Relaxed structures: amorphous SiO2/HfO2 with an oxide layer of 50% Al and 50% Be

Each slab has the added oxide between SiO2 below and HfO2 above. Learned potentials melted, quenched and relaxed it. DFT then relaxed only its middle, for up to 12 steps.

A slab (Al4Be4Hf24O106Si24), relaxed in r2SCAN:
162
Lattice="10.5 0 0 0 10.5 0 0 0 28" pbc="T T F"
O 0.076 7.246 5.152
O 2.615 6.814 5.328
O 3.907 4.44 5.732
O 7.717 6.801 5.681
O 5.443 2.107 5.819
O 1.752 9.341 5.794
O 6.523 4.466 5.869
Si 1.427 7.761 5.903
O 3.986 0.092 5.978
O 5.176 6.732 5.97
Si 9.23 7.217 6.081
Si 3.738 6.014 6.16
O 6.92 10.473 6.164
Si 5.208 3.607 6.295
O 9.103 8.836 6.267
Si 6.545 5.991 6.437
Si 5.449 0.635 6.498
Si 2.524 10.424 6.725
Si 8.323 10.082 6.935
O 1.488 1.186 6.951
O 9.348 0.839 7.137
O 9.539 5.99 7.125
O 10.342 3.313 7.165
O 1.266 7.563 7.52
Si 0.108 1.765 7.646
O 3.376 6.123 7.745
O 5.057 3.62 7.912
Si 10.142 4.735 7.946
O 5.37 0.556 8.117
O 6.45 5.825 8.088
O 2.964 9.984 8.244
O 7.96 9.428 8.361
Si 2.001 6.512 8.516
O 1.083 5.178 8.556
Si 5.653 4.68 8.975
Si 4.172 0.146 9.123
O 9.158 4.386 9.14
O 0.656 1.895 9.215
O 10.472 9.066 9.643
Si 8.848 9.374 9.751
O 3.283 1.331 9.91
O 6.734 3.979 9.938
O 2.134 7.317 9.878
O 4.586 5.289 10.027
O 8.74 0.441 10.107
O 2.563 3.73 10.069
Si 1.926 2.246 10.196
O 4.509 9.63 10.345
Si 8.243 4.239 10.432
Si 1.037 8.27 10.61
O 8.295 8.272 10.848
Si 3.609 4.489 11.039
O 8.612 2.886 11.229
Si 8.167 1.308 11.322
O 8.428 5.605 11.28
O 6.537 1.212 11.362
O 0.097 7.253 11.452
O 2.022 9.262 11.463
O 1.333 2.303 11.73
Si 8.999 7.055 11.732
Si 3.638 9.417 11.719
O 2.814 5.583 11.943
O 4.415 3.427 11.981
O 4.212 8.099 12.468
O 8.845 0.705 12.633
O 3.873 0.246 12.669
Hf 5.269 1.829 12.698
Si 1.116 2.743 13.295
O 8.873 7.05 13.351
Si 2.344 5.596 13.487
O 6.217 6.642 13.703
O 10.094 3.012 13.782
O 2.027 4.024 13.805
Si 4.853 7.474 13.814
O 7.026 2.19 13.899
Al 8.806 1.806 13.965
O 1.122 6.511 13.968
O 1.697 1.424 14.07
Be 3.196 0.585 14.195
O 3.712 6.205 14.296
O 4.487 1.603 14.669
O 10.389 9.091 14.656
O 5.117 8.698 14.846
Al 0.76 0.169 14.948
Hf 10.027 7.188 14.921
O 2.479 9.846 14.97
O 5.709 4.341 15.066
O 9.466 0.726 15.186
Al 6.683 5.827 15.178
Be 9.037 9.735 15.206
Be 4.464 5.287 15.498
Hf 6.052 2.466 15.68
O 8.135 8.687 15.909
O 8.122 5.807 16.228
O 5.367 6.455 16.259
O 6.968 0.56 16.387
O 7.947 2.955 16.483
O 0.21 5.925 16.523
Hf 6.168 9.21 16.452
O 1.089 0.542 16.671
O 3.633 4.791 16.685
Hf 2.451 9.45 16.939
O 0.835 3.347 16.982
Hf 9.481 4.132 17.035
O 4.355 10.181 16.987
O 0.549 8.598 17.266
Al 2.374 3.985 17.514
O 5.682 2.459 17.711
O 2.807 7.595 17.744
Hf 4.355 6.279 18.032
Be 9.754 9.11 17.987
Hf 7.715 1.415 18.12
O 6.155 7.955 18.068
Hf 0.712 6.813 18.23
Hf 0.779 1.597 18.268
O 2.741 2.482 18.307
Hf 7.645 6.647 18.266
Hf 4.337 1.14 18.363
O 9.449 2.555 18.434
O 9.416 0.013 18.552
O 9.283 7.778 18.584
O 2.317 5.284 18.725
O 9.415 5.254 18.69
O 6.062 5.356 18.745
O 2.434 0.002 18.757
O 6.128 0.167 18.824
O 0.732 1.228 20.384
O 4.222 1.228 20.384
O 7.729 1.224 20.382
O 0.735 6.476 20.365
O 4.218 6.476 20.366
O 7.728 6.47 20.363
O 0.73 3.946 20.577
O 4.23 3.947 20.577
O 7.73 3.941 20.568
O 0.733 9.2 20.567
O 4.228 9.201 20.567
O 7.73 9.196 20.56
Hf 2.48 5.064 20.855
Hf 5.981 5.058 20.851
Hf 9.48 5.057 20.851
Hf 2.48 10.319 20.864
Hf 5.98 10.314 20.859
Hf 9.482 10.313 20.86
Hf 7.73 7.722 21.947
Hf 0.73 2.476 21.971
Hf 4.23 2.477 21.971
Hf 7.73 2.474 21.967
Hf 0.732 7.723 21.951
Hf 4.228 7.725 21.952
O 2.479 1.181 22.347
O 5.98 1.178 22.337
O 9.48 1.176 22.339
O 2.478 6.431 22.33
O 5.978 6.429 22.317
O 9.481 6.426 22.319
O 2.48 3.626 22.39
O 5.983 3.623 22.389
O 9.476 3.622 22.389
O 2.48 8.873 22.383
O 5.982 8.869 22.378
O 9.479 8.867 22.377

A slab (Al4Be4Hf24O106Si24), relaxed in r2SCAN:
162
Lattice="10.5 0 0 0 10.5 0 0 0 28" pbc="T T F"
O 3.287 2.171 5.244
O 3.533 9.895 5.188
O 1.272 0.677 5.277
O 3.229 7.18 5.537
O 9.991 2.781 5.631
Si 2.821 0.724 5.791
O 2.45 4.68 5.754
O 5.011 3.895 5.931
O 9.232 0.253 5.98
Si 0.002 1.269 6.038
O 7.404 2.807 6.087
Si 3.462 3.5 6.15
Si 3.416 8.642 6.218
Si 2.376 6.126 6.449
Si 8.826 3.444 6.558
O 0.836 6.633 6.611
O 8.62 5.064 6.657
Si 6.089 3.212 6.935
O 1.993 8.897 7.014
O 7.237 9.408 7.105
O 4.726 8.61 7.151
Si 8.752 9.887 7.279
O 3.221 0.674 7.397
O 6.768 6.92 7.351
Si 0.744 7.982 7.541
O 9.786 8.64 7.452
O 0.48 1.343 7.597
O 3.233 3.182 7.75
O 5.498 1.942 7.757
Si 7.53 5.58 7.773
Si 6.188 8.374 7.769
O 6.457 4.384 7.986
O 3.021 6.167 7.963
O 9.069 2.975 8.1
Si 3.953 1.817 8.299
O 8.807 0.345 8.599
Si 9.789 1.639 8.658
O 1.141 7.609 9.073
O 8.142 5.763 9.277
Si 2.478 6.735 9.418
O 6.092 8.525 9.371
O 3.789 1.379 9.821
O 3.682 7.633 10.048
O 10.445 1.919 10.101
Si 7.198 5.323 10.514
O 2.065 5.638 10.512
Si 5.233 7.696 10.466
O 6.727 3.764 10.638
O 5.844 6.195 10.564
Si 3.745 1.76 11.405
O 4.051 3.324 11.513
Si 10.477 2.492 11.599
Be 5.507 3.56 11.606
O 0.911 3.759 11.855
O 8.03 5.277 11.919
Si 1.311 5.365 11.932
O 5.457 8.376 11.901
Be 7.659 3.688 12.04
O 5.085 1.042 12.128
O 8.887 2.743 12.072
O 10.477 6.217 12.117
O 2.478 1.194 12.176
O 0.097 1.321 12.769
O 6.322 3.484 12.954
Al 8.991 6.289 13.052
O 2.375 5.685 13.161
Be 9.215 1.804 13.27
O 7.613 7.468 13.28
Si 6.206 8.193 13.333
Al 1.605 0.452 13.532
Si 5.121 0.543 13.642
O 1.095 9.261 13.658
O 6.152 9.784 13.913
O 3.686 10.423 14.132
O 5.051 7.567 14.359
Si 5.79 3.456 14.484
O 9.363 4.821 14.453
O 9.965 7.192 14.474
O 8.737 2.1 14.638
O 5.587 1.75 14.743
O 4.492 4.376 14.735
Si 0 8.773 14.715
O 9.273 9.831 14.689
Hf 3.337 6.022 14.821
Al 4.262 9.064 15.151
O 1.145 1.011 15.251
Be 8.538 3.544 15.266
O 7.019 4.064 15.33
O 2.921 7.976 15.44
Si 10.146 5.845 15.454
O 1.254 5.617 15.768
Hf 9.389 0.782 15.994
O 0.378 8.655 16.292
O 4.891 10.042 16.51
O 7.618 0.136 16.823
Al 6.005 0.948 16.759
O 9.251 5.874 16.801
O 8.639 3.047 16.919
Hf 1.828 1.351 17.091
O 3.403 6.12 17.105
O 5.839 2.672 17.209
O 3.133 2.953 17.15
O 0.702 3.079 17.233
O 6.283 6.241 17.244
Hf 2.01 7.973 17.235
Hf 6.994 4.419 17.446
O 2.485 9.907 17.465
O 10.433 0.889 17.75
Hf 1.775 4.694 17.771
O 0.924 6.693 18.284
O 5.756 0.647 18.62
Hf 9.673 2.773 18.631
Hf 4.873 6.486 18.611
Hf 4.421 2.87 18.713
Hf 4.187 9.845 18.661
Hf 7.452 9.825 18.741
Hf 9.563 6.279 18.777
O 5.78 8.478 18.76
O 5.594 4.548 18.933
O 3.257 7.991 19.037
O 3.16 1.18 19.134
O 0.251 4.511 19.098
O 8.291 4.574 19.091
O 8.486 8.067 19.128
O 3.117 4.481 19.233
O 8.332 1.107 19.272
O 4.375 2.818 20.836
O 4.376 6.32 20.832
O 4.375 9.821 20.835
O 9.626 9.811 20.85
O 9.628 2.813 20.852
O 9.627 6.315 20.853
O 1.85 2.818 21.034
O 7.102 2.821 21.041
O 1.847 6.318 21.029
O 7.104 6.323 21.041
O 1.847 9.815 21.031
O 7.1 9.824 21.042
Hf 2.967 1.067 21.317
Hf 8.218 1.071 21.336
Hf 2.966 4.57 21.316
Hf 8.219 4.571 21.337
Hf 2.966 8.068 21.314
Hf 8.218 8.073 21.335
Hf 0.387 2.814 22.431
Hf 5.628 2.822 22.424
Hf 0.386 6.316 22.431
Hf 5.628 6.322 22.421
Hf 0.386 9.813 22.43
Hf 5.626 9.823 22.424
O 1.537 1.064 22.849
O 4.337 1.074 22.792
O 9.595 1.065 22.805
O 1.533 4.569 22.849
O 4.335 4.575 22.791
O 9.591 4.563 22.81
O 1.535 8.062 22.849
O 4.335 8.072 22.788
O 9.591 8.071 22.808
O 6.778 1.074 22.859
O 6.775 4.573 22.854
O 6.775 8.074 22.855

A slab (Al4Be4Hf24O106Si24), relaxed in r2SCAN:
162
Lattice="10.5 0 0 0 10.5 0 0 0 28" pbc="T T F"
O 5.259 4.156 5.326
O 2.559 4.74 5.257
O 4.433 6.752 5.271
O 10.474 4.151 5.594
Si 4.066 5.213 5.705
O 2.59 8.597 5.703
O 5.955 1.586 5.811
O 5.133 9.379 5.766
O 7.864 3.404 6.004
O 10.284 9.016 5.982
Si 4.122 8.143 6.11
Si 6.244 3.152 6.191
Si 1.242 4.993 6.208
O 0.971 6.608 6.24
O 7.634 10.082 6.268
Si 6.064 0.06 6.425
Si 1.165 8.214 6.411
Si 9.262 3.897 6.669
Si 8.955 9.348 6.907
O 3.843 5.244 7.304
O 9.126 5.378 7.311
O 8.441 7.936 7.481
O 5.896 3.523 7.737
O 4.256 7.725 7.708
O 1.379 4.453 7.76
O 5.434 0.229 7.925
O 9.848 2.943 7.883
O 1.408 8.662 7.944
O 6.817 6.023 8.084
O 9.446 10.3 8.121
Si 8.358 6.497 8.161
Si 3.867 6.323 8.498
Si 6.134 4.733 8.798
Si 0.545 3.571 8.857
O 2.49 6.668 9.21
Si 2.114 8.258 9.321
Si 6.105 10.45 9.418
O 4.867 5.542 9.494
O 7.524 0.754 9.597
O 3.356 9.219 9.604
Si 9.052 0.154 9.658
O 1.49 2.597 9.661
O 6.557 8.847 9.705
O 8.698 6.739 9.805
O 10.184 4.534 9.899
O 6.818 4.061 10.089
O 10.156 1.036 10.401
O 5.016 0.421 10.503
O 8.995 9.26 10.494
O 1.175 8.276 10.625
Si 7.755 8.278 10.663
Si 1.094 1.61 10.923
Si 9.52 5.593 10.902
Si 3.632 10.145 10.921
O 2.325 0.593 11.022
Si 6.837 4.391 11.683
O 8.265 5.187 11.811
O 0.165 6.265 11.787
O 3.203 3.952 11.936
O 2.859 6.569 11.935
Si 1.411 7.304 11.906
O 7.404 7.716 12.058
O 5.528 5.25 12.238
O 3.846 9.219 12.188
O 0.94 2.43 12.29
Si 3.824 5.319 12.431
O 6.99 3.089 12.615
Be 2.051 3.412 12.744
O 1.289 8.334 13.2
O 9.573 10.227 13.404
Be 7.926 7.376 13.501
O 9.379 3.483 13.741
Al 3.072 9.186 13.733
O 9.375 7.612 13.907
Si 10.309 8.893 13.94
Be 0.279 2.901 13.969
Si 7.909 2.996 13.989
O 2.646 0.295 14.089
O 1.595 3.864 14.138
O 3.812 5.5 14.052
O 6.921 6.849 14.604
O 7.831 1.574 14.798
Hf 5.638 5.266 14.963
O 3.558 8.188 15.024
Al 9.173 0.358 15.078
O 0.223 1.745 15.139
O 7.042 3.856 15.103
Al 1.479 0.479 15.271
Al 2.688 4.491 15.363
O 0.358 9.578 15.353
O 4.285 3.701 15.667
O 8.192 9.482 15.764
Hf 7.376 7.912 16.422
O 2.571 5.859 16.532
O 5.43 6.152 16.694
O 5.497 1.062 16.808
O 1.985 3.423 16.809
O 5.543 8.726 16.835
O 2.154 0.856 16.866
O 9.13 1.015 16.892
Hf 7.275 2.194 16.852
Hf 3.719 7.694 16.894
O 8.944 6.756 16.993
Hf 3.927 2.409 17.272
Hf 0.163 2.486 17.307
O 8.809 3.564 17.273
O 1.858 8.343 17.359
O 5.974 3.432 17.705
Be 0.578 7.855 18.03
Hf 9.129 5.346 18.321
Hf 5.57 10.153 18.314
Hf 2.084 5.04 18.352
O 7.415 9.021 18.421
Hf 5.415 5.149 18.499
O 3.826 9.153 18.524
Hf 2.039 10.106 18.467
Hf 8.94 10.249 18.487
O 0.322 4.043 18.588
O 3.715 3.876 18.658
O 0.085 9.168 18.652
O 7.316 1.169 18.777
O 3.773 6.428 18.838
O 0.415 6.513 18.804
O 3.812 1.136 18.892
O 0.334 1.234 18.864
O 7.249 5.984 18.889
O 2.045 0.001 20.531
O 5.543 0.001 20.531
O 9.046 0.001 20.532
O 2.043 5.252 20.529
O 5.544 5.252 20.53
O 9.046 5.252 20.528
O 2.045 2.526 20.723
O 5.544 2.527 20.725
O 9.042 2.527 20.723
O 2.043 7.779 20.721
O 5.544 7.778 20.724
O 9.044 7.778 20.723
Hf 0.292 1.412 21.013
Hf 3.794 1.412 21.014
Hf 7.293 1.412 21.014
Hf 0.293 6.662 21.012
Hf 3.793 6.663 21.012
Hf 7.293 6.663 21.012
Hf 2.045 3.998 22.112
Hf 5.544 3.999 22.113
Hf 9.044 3.999 22.113
Hf 2.044 9.248 22.113
Hf 5.545 9.248 22.114
Hf 9.045 9.248 22.114
O 0.295 0.043 22.488
O 3.794 0.042 22.489
O 7.294 0.041 22.488
O 0.293 2.851 22.536
O 3.794 2.851 22.539
O 7.293 2.85 22.541
O 0.293 5.293 22.486
O 3.793 5.292 22.486
O 7.296 5.292 22.486
O 0.294 8.1 22.537
O 3.793 8.1 22.538
O 7.295 8.1 22.54

A slab (Al4Be4Hf24O106Si24), relaxed in r2SCAN:
162
Lattice="10.5 0 0 0 10.5 0 0 0 28" pbc="T T F"
O 8.712 0.802 5.288
O 0.924 1.578 5.402
O 3.072 6.178 5.443
O 3.571 0.845 5.455
O 9.361 3.34 5.53
O 2.744 3.464 5.543
O 8.337 8.736 5.729
O 6.132 10.405 5.686
Si 9.87 1.815 5.867
O 0.664 5.128 5.851
O 8.807 6.131 5.939
O 4.128 8.732 5.913
Si 2.43 1.911 5.972
Si 7.721 10.218 6.031
Si 2.249 4.91 6.092
Si 4.583 10.281 6.213
Si 9.651 4.77 6.273
Si 3.612 7.319 6.5
Si 8.448 7.494 6.769
O 4.711 6.505 7.378
O 9.931 1.533 7.471
O 7.008 7.413 7.463
O 2.352 7.602 7.509
O 2.51 1.845 7.599
O 7.852 10.403 7.644
O 2.392 4.998 7.717
O 4.439 0.126 7.816
O 9.295 4.494 7.846
O 9.434 7.773 8.047
O 7.606 2.42 8.14
O 6.715 4.896 8.228
Si 6.062 6.389 8.238
Si 8.604 1.15 8.325
Si 2.115 6.365 8.548
Si 3.667 1.329 8.617
Si 7.96 3.932 8.598
O 4.771 2.489 8.993
O 0.709 6.54 9.341
Si 10.033 7.631 9.509
O 8.957 0.708 9.813
O 3.147 6.201 9.827
O 5.72 6.774 9.787
O 3.874 8.654 10.037
O 0.118 9.095 9.976
O 3.324 0.722 10.082
O 8.503 4.184 10.087
Si 4.275 7.181 10.426
Si 5.014 2.741 10.572
O 8.868 7.261 10.586
Be 4.012 9.971 10.644
O 6.059 3.932 10.813
Si 9.811 10.249 10.777
O 5.713 1.439 11.262
Si 7.594 3.832 11.341
O 3.745 3.169 11.535
O 0.322 0.749 11.557
O 8.042 2.407 11.84
O 8.892 9.522 11.903
O 4.353 7.136 12.135
Si 8.502 7.914 12.055
O 5.021 9.708 12.134
O 7.734 4.954 12.511
Si 5.522 0.649 12.643
O 7.008 7.852 12.598
Be 5.557 8.281 12.72
Si 3.31 2.572 12.949
Si 0.515 1.273 13.04
O 1.684 2.43 12.984
O 9.565 7.19 13.069
Be 8.058 1.873 13.2
O 4.236 1.348 13.41
O 1.861 5.732 13.494
O 6.805 0.79 13.695
O 9.671 1.848 13.778
Hf 3.353 7.082 13.922
O 1.095 0.103 13.969
Be 1.812 4.25 13.981
Si 7.374 4.708 14.052
O 3.35 3.663 14.205
O 7.618 3.046 14.323
Hf 0.065 6.24 14.426
O 1.757 8.175 14.434
O 5.89 5.09 14.462
O 4.864 8.35 14.477
O 0.446 4.152 14.643
Al 9.438 3.311 14.892
O 8.704 5.155 14.919
Si 0.869 9.415 15.018
O 9.841 8.879 15.196
Al 4.567 4.307 15.353
O 3.763 5.928 15.594
Hf 6.781 1.453 15.758
O 5.074 0.549 16.029
O 5.788 3.153 16.141
O 0.68 6.585 16.297
O 8.978 2.579 16.412
Hf 5.12 9.055 16.351
Al 8.778 8.905 16.549
O 7.174 9.724 16.518
O 1.279 10.015 16.473
O 3.872 4.022 17.229
O 5.892 7.208 17.228
O 3.449 8.214 17.194
O 8.853 7.368 17.446
O 0.792 3.535 17.543
Hf 3.911 6.367 17.561
O 9.183 10.18 17.73
O 7.113 1.809 17.988
Hf 5.86 3.486 18.122
Hf 0.608 0.075 18.208
Hf 9.353 3.404 18.168
O 7.579 4.594 18.178
Hf 0.49 6.808 18.152
O 2.333 1.283 18.428
Hf 2.404 3.533 18.493
O 2.235 5.667 18.55
Hf 7.307 6.707 18.521
O 5.15 9.851 18.454
Al 3.874 0.501 18.718
Hf 7.363 10.37 18.707
O 5.232 5.36 18.945
O 10.11 1.731 19.019
O 4.753 1.99 19.008
O 10.009 5.292 18.961
O 0.494 8.724 18.959
O 7.238 8.56 19.257
O 3.575 0.05 20.565
O 8.828 0.044 20.563
O 3.576 3.537 20.556
O 8.83 3.555 20.555
O 3.581 7.026 20.562
O 8.833 7.055 20.554
O 6.105 3.546 20.743
O 6.106 7.043 20.745
O 0.854 0.046 20.77
O 6.1 0.047 20.759
O 0.853 3.548 20.757
O 0.86 7.049 20.754
Hf 4.984 1.798 21.045
Hf 10.241 1.798 21.048
Hf 4.985 5.293 21.04
Hf 10.24 5.301 21.041
Hf 4.992 8.792 21.043
Hf 10.241 8.796 21.052
Hf 7.572 0.048 22.144
Hf 2.325 3.544 22.144
Hf 7.569 3.55 22.136
Hf 2.324 7.04 22.146
Hf 7.574 7.046 22.136
Hf 2.325 0.044 22.153
O 3.615 1.797 22.522
O 8.861 1.804 22.51
O 3.614 5.284 22.516
O 8.861 5.305 22.506
O 3.616 8.788 22.51
O 8.864 8.797 22.519
O 1.174 1.799 22.578
O 6.422 1.803 22.569
O 1.171 5.299 22.574
O 6.419 5.297 22.565
O 1.176 8.79 22.583
O 6.425 8.794 22.567

A slab (Al4Be4Hf24O106Si24), relaxed in r2SCAN:
162
Lattice="10.5 0 0 0 10.5 0 0 0 28" pbc="T T F"
O 4.519 5.859 5.166
O 6.736 7.377 5.305
O 4.384 8.617 5.267
O 4.951 3.143 5.5
O 8.844 5.83 5.643
O 5.227 0.574 5.702
Si 5.155 7.275 5.689
O 8.979 3.137 5.842
O 2.621 10.382 5.955
O 0.638 4.596 6.099
Si 4.517 4.554 6.157
Si 8.043 7.101 6.239
Si 4.161 9.939 6.174
O 8.569 0.456 6.348
O 9.036 8.365 6.301
O 1.422 2.11 6.41
Si 9.541 4.578 6.359
Si 5.426 1.963 6.517
Si 8.461 1.982 6.864
O 3.075 4.313 6.85
Si 1.598 0.597 6.99
Si 1.624 3.633 6.964
O 6.899 2.22 7.083
Si 9.264 9.726 7.138
O 0.322 10.137 7.183
O 5.689 4.797 7.264
O 5.017 7.252 7.315
O 7.51 6.721 7.737
O 4.37 9.854 7.813
O 4.508 1.939 7.871
O 9.303 4.631 7.992
Si 6.006 6.187 8.036
O 9.339 2.092 8.245
O 2.257 0.732 8.469
O 1.1 3.578 8.517
O 8.564 9.489 8.605
Si 3.866 0.668 8.655
Si 10.008 3.449 8.877
O 0.344 7.985 9.244
O 5.407 6.229 9.553
Si 9.565 8.884 9.807
O 2.589 6.359 9.904
O 4.209 0.354 10.198
Si 1.471 7.473 10.344
O 9.617 3.671 10.387
Si 4.096 5.999 10.537
O 2.402 8.788 10.666
O 8.674 7.965 10.783
O 10.295 9.957 10.817
O 4.268 4.54 11.115
Si 3.247 10.041 11.22
O 0.505 7.009 11.607
O 2.126 0.616 11.678
O 4.13 7.02 11.823
Si 0.556 0.333 11.941
O 10.213 1.664 11.945
Si 9.983 3.243 11.893
Si 9.386 7.188 12.041
O 0.777 4.033 12.342
O 8.507 5.9 12.332
Be 4.797 4.035 12.41
O 4.156 9.546 12.492
Be 7.679 4.68 12.567
O 8.58 3.368 12.718
O 6.303 3.973 12.978
Si 4.184 7.995 13.08
O 3.564 3.363 13.274
O 9.428 8.171 13.348
O 0.587 10.302 13.513
Al 7.315 2.537 13.725
Al 1.737 3.74 13.725
O 7.917 0.785 14.023
O 5.428 7.541 13.952
O 2.768 8.114 14.022
O 5.614 1.76 14.172
Si 4.144 2.443 14.485
O 2.973 1.335 14.608
O 2.049 5.203 14.577
Hf 9.322 9.724 14.557
O 0.528 2.801 14.717
Hf 2.387 10.02 14.921
O 7.45 9.047 15.122
Al 6.584 7.469 15.22
O 8.291 3.072 15.313
Hf 1.549 6.86 15.265
Hf 6.332 0.209 15.407
O 4.52 9.795 15.358
O 7.965 6.456 15.459
Si 9.817 2.402 15.646
O 0.575 8.911 15.717
O 4.309 3.383 15.753
O 9.629 0.819 16.081
O 10.47 6.311 16.369
Si 8.927 6.606 16.744
O 5.65 7.253 16.743
O 6.481 1.717 16.844
O 2.815 7.224 16.75
O 2.537 9.929 16.94
O 9.951 3.02 17.201
Hf 7.646 3.609 17.249
O 2.305 2.246 17.267
O 9.035 8.222 17.292
Hf 4.329 8.853 17.282
O 6.267 9.685 17.326
Hf 3.852 3.682 17.637
O 5.941 4.419 17.552
Al 0.281 8.766 17.568
Be 1.083 3.225 17.826
O 8.252 5.521 17.79
O 1.882 4.594 17.901
Be 7.735 8.947 18.131
O 0.484 10.338 18.404
Hf 5.978 6.303 18.525
Hf 2.417 0.801 18.568
Hf 6.12 0.821 18.637
Hf 9.557 1.238 18.58
Hf 2.454 6.371 18.595
O 4.273 10.372 18.686
O 8.045 10.406 18.741
O 4.156 5.276 18.849
O 0.96 7.748 18.858
O 4.37 2.331 18.996
O 7.792 2.506 18.953
O 4.247 7.698 18.982
O 7.289 7.787 19.042
O 0.767 2.326 19.14
O 2.502 1.229 20.699
O 5.994 1.227 20.701
O 9.489 1.226 20.701
O 2.498 6.485 20.675
O 5.992 6.48 20.679
O 9.49 6.482 20.675
O 2.498 3.755 20.884
O 5.994 3.753 20.895
O 9.494 3.752 20.89
O 2.501 9.012 20.873
O 6.003 9.01 20.876
O 9.498 9.01 20.874
Hf 0.747 2.641 21.182
Hf 4.246 2.637 21.187
Hf 7.743 2.639 21.188
Hf 0.749 7.895 21.153
Hf 4.25 7.893 21.154
Hf 7.749 7.892 21.157
Hf 2.498 5.233 22.264
Hf 5.994 5.233 22.271
Hf 9.496 5.233 22.266
Hf 2.501 10.471 22.277
Hf 6.001 10.471 22.28
Hf 9.499 10.471 22.279
O 0.745 6.525 22.625
O 4.244 6.525 22.632
O 7.743 6.525 22.633
O 0.748 1.266 22.652
O 4.248 1.265 22.661
O 7.743 1.267 22.662
O 0.748 4.085 22.7
O 4.243 4.083 22.707
O 7.746 4.086 22.705
O 0.75 9.323 22.691
O 4.252 9.321 22.691
O 7.753 9.322 22.696

A slab (Al4Be4Hf24O106Si24), relaxed in r2SCAN:
162
Lattice="10.5 0 0 0 10.5 0 0 0 28" pbc="T T F"
O 7.79 6.24 5.23
O 10.41 6.859 5.221
O 4.939 6.402 5.282
O 6.233 4.165 5.456
O 9.533 4.225 5.561
O 2.525 7.428 5.605
O 0.733 9.463 5.592
O 2.498 0.951 5.771
Si 6.339 5.727 5.786
Si 9.263 5.832 5.813
O 10.414 1.648 5.877
O 7.831 2.153 5.852
Si 0.988 7.881 5.941
O 5.089 1.95 6.014
Si 1.001 0.464 6.218
Si 6.422 2.822 6.323
Si 9.294 2.764 6.286
Si 3.802 6.824 6.397
Si 3.625 1.691 6.682
O 2.949 3.075 7.169
O 3.467 5.588 7.431
O 6.349 5.993 7.392
O 9.305 6.053 7.437
O 4.55 7.909 7.363
O 0.857 7.606 7.543
O 0.977 0.293 7.824
O 1.061 4.887 7.78
O 3.947 0.714 7.916
O 9.174 3.035 7.91
O 6.599 3.22 7.91
O 7.126 8.416 7.867
Si 2.572 4.368 8.043
Si 5.906 7.375 8.098
Si 0.24 6.236 8.173
O 9.079 9.995 8.556
O 6.504 0.295 8.661
Si 7.905 3.385 8.887
Si 7.565 9.588 8.886
Si 0.018 0.043 9.125
Si 4.972 0.669 9.156
O 2.97 4 9.561
O 5.559 7.174 9.635
O 7.858 4.797 9.696
O 0.519 6.384 9.777
O 4.491 9.877 9.985
O 10.165 1.257 10.121
O 4.761 2.02 10.052
O 7.917 2.312 10.08
O 0.78 9.545 10.134
O 2.908 7.691 10.293
O 5.361 4.594 10.435
O 7.385 8.882 10.392
Si 4.198 3.484 10.51
Si 1.602 6.881 10.892
Si 6.376 7.722 10.893
Si 6.86 4.877 11.003
Si 3.736 8.902 10.982
Si 8.949 1.645 11.154
O 7.028 6.426 11.588
O 2.306 5.726 11.754
Si 1.065 9.437 11.752
O 8.001 0.614 11.943
O 5.114 8.329 11.852
O 2.703 9.692 11.928
O 3.612 3.479 12.041
O 0.834 7.826 11.953
O 7.124 3.805 12.127
O 9.748 2.562 12.233
O 0.225 10.319 12.747
Si 2.674 4.583 12.803
O 1.292 3.897 13.222
Al 7.42 0.169 13.52
Si 10.325 3.349 13.521
Be 5.42 8.444 13.477
Al 7.586 3.5 13.741
O 9.138 4.336 13.931
O 8.397 9.212 13.944
O 5.798 9.91 13.94
O 5.541 7.106 14.132
Be 10.119 9.829 14.073
O 3.407 5.077 14.191
O 7.761 1.762 14.404
O 6.328 4.272 14.662
O 0.348 8.471 14.693
O 3.229 8.658 14.696
O 4.606 1.768 14.771
Be 6.314 5.96 14.828
O 0.081 2.475 14.902
Hf 9.009 7.727 15.042
O 2.34 0.331 15.267
Be 1.79 9.171 15.28
O 9.859 0.218 15.379
Hf 4.399 3.573 15.389
Hf 4.363 10.399 15.417
O 7.759 6.215 15.493
Hf 3.896 6.957 15.57
Al 8.991 1.771 15.733
Al 1.497 1.774 15.756
O 5.273 5.643 16.251
O 2.606 3.037 16.382
O 4.986 8.477 16.51
O 8.552 3.363 16.633
O 8.951 8.481 16.842
Hf 7.014 4.724 16.942
O 1.467 9.059 16.894
O 5.512 3.224 16.997
O 2.722 6.631 17.109
Hf 10.276 10.092 17.297
O 5.289 0.412 17.368
O 0.774 1.439 17.373
O 8.691 0.986 17.513
O 7.599 5.99 18.29
Hf 5.325 9.123 18.301
O 0.091 6.614 18.43
Hf 1.754 7.727 18.41
Hf 2.012 2.709 18.508
Hf 8.897 2.653 18.545
Hf 5.028 2.203 18.621
Hf 8.826 7.444 18.643
O 3.298 1.258 18.709
O 7.085 3.395 18.959
O 0.128 3.525 19.03
O 3.686 3.741 19.012
O 3.522 8.816 19.048
O 7.171 8.899 19.031
O 10.472 9.135 19.055
O 1.841 2.455 20.675
O 5.339 2.454 20.675
O 8.839 2.454 20.677
O 1.837 7.705 20.677
O 5.34 7.705 20.679
O 8.839 7.705 20.679
O 1.843 4.98 20.869
O 5.339 4.979 20.872
O 8.84 4.978 20.875
O 1.841 10.23 20.871
O 5.342 10.229 20.871
O 8.839 10.229 20.876
Hf 0.091 3.866 21.16
Hf 3.591 3.865 21.16
Hf 7.089 3.866 21.16
Hf 0.09 9.115 21.163
Hf 3.59 9.117 21.16
Hf 7.09 9.116 21.165
Hf 1.841 1.202 22.259
Hf 5.341 1.2 22.259
Hf 8.84 1.201 22.26
Hf 1.842 6.45 22.259
Hf 5.34 6.45 22.261
Hf 8.841 6.45 22.261
O 0.091 2.492 22.63
O 3.59 2.494 22.632
O 7.086 2.493 22.631
O 0.09 7.74 22.633
O 3.586 7.744 22.631
O 7.09 7.743 22.636
O 0.091 0.053 22.686
O 3.591 0.054 22.685
O 7.089 0.053 22.69
O 0.093 5.301 22.685
O 3.591 5.303 22.688
O 7.089 5.304 22.685
